Relaxed point defects in HfMnGe (Pnma)

Each is one defect in a periodic cell, named by the atoms that it adds and removes. Nearby atoms may have rearranged, and its site needn't be the most stable one. Unless it was free, the lattice is the bulk crystal's, which may come from another functional.

One interstitial O atom (Ge8Hf8Mn8O, net moment 0.2 μB), relaxed in r2SCAN with the lattice free:
25
Lattice="0 -7.6726 0 6.6738 19.1815 0.0343 0.039 -19.1815 7.9366" pbc="T T T"
Mn 0.893 -2.898 0.525
Mn 1.095 0.939 0.554
O 2.806 4.775 0.628
Ge 5.15 8.611 1.151
Ge 5.373 12.448 1.186
Hf 3.198 -1.001 1.448
Hf 3.198 2.879 1.448
Hf 6.545 6.718 2.709
Hf 6.545 10.504 2.709
Ge 1.844 -6.734 2.995
Ge 1.795 -2.898 3.185
Mn 4.35 -2.898 3.576
Mn 4.356 0.939 3.588
Mn 2.448 -8.614 4.529
Mn 2.448 -4.854 4.529
Ge 4.93 -4.8 5.096
Ge 4.93 -0.995 5.096
Hf 0.175 -18.243 5.403
Hf 0.232 -14.406 5.395
Hf 3.578 -6.734 6.631
Hf 3.561 -10.57 6.664
Ge 1.521 -16.374 6.876
Ge 1.521 -12.439 6.876
Mn 5.734 -8.641 7.547
Mn 5.734 -4.827 7.547
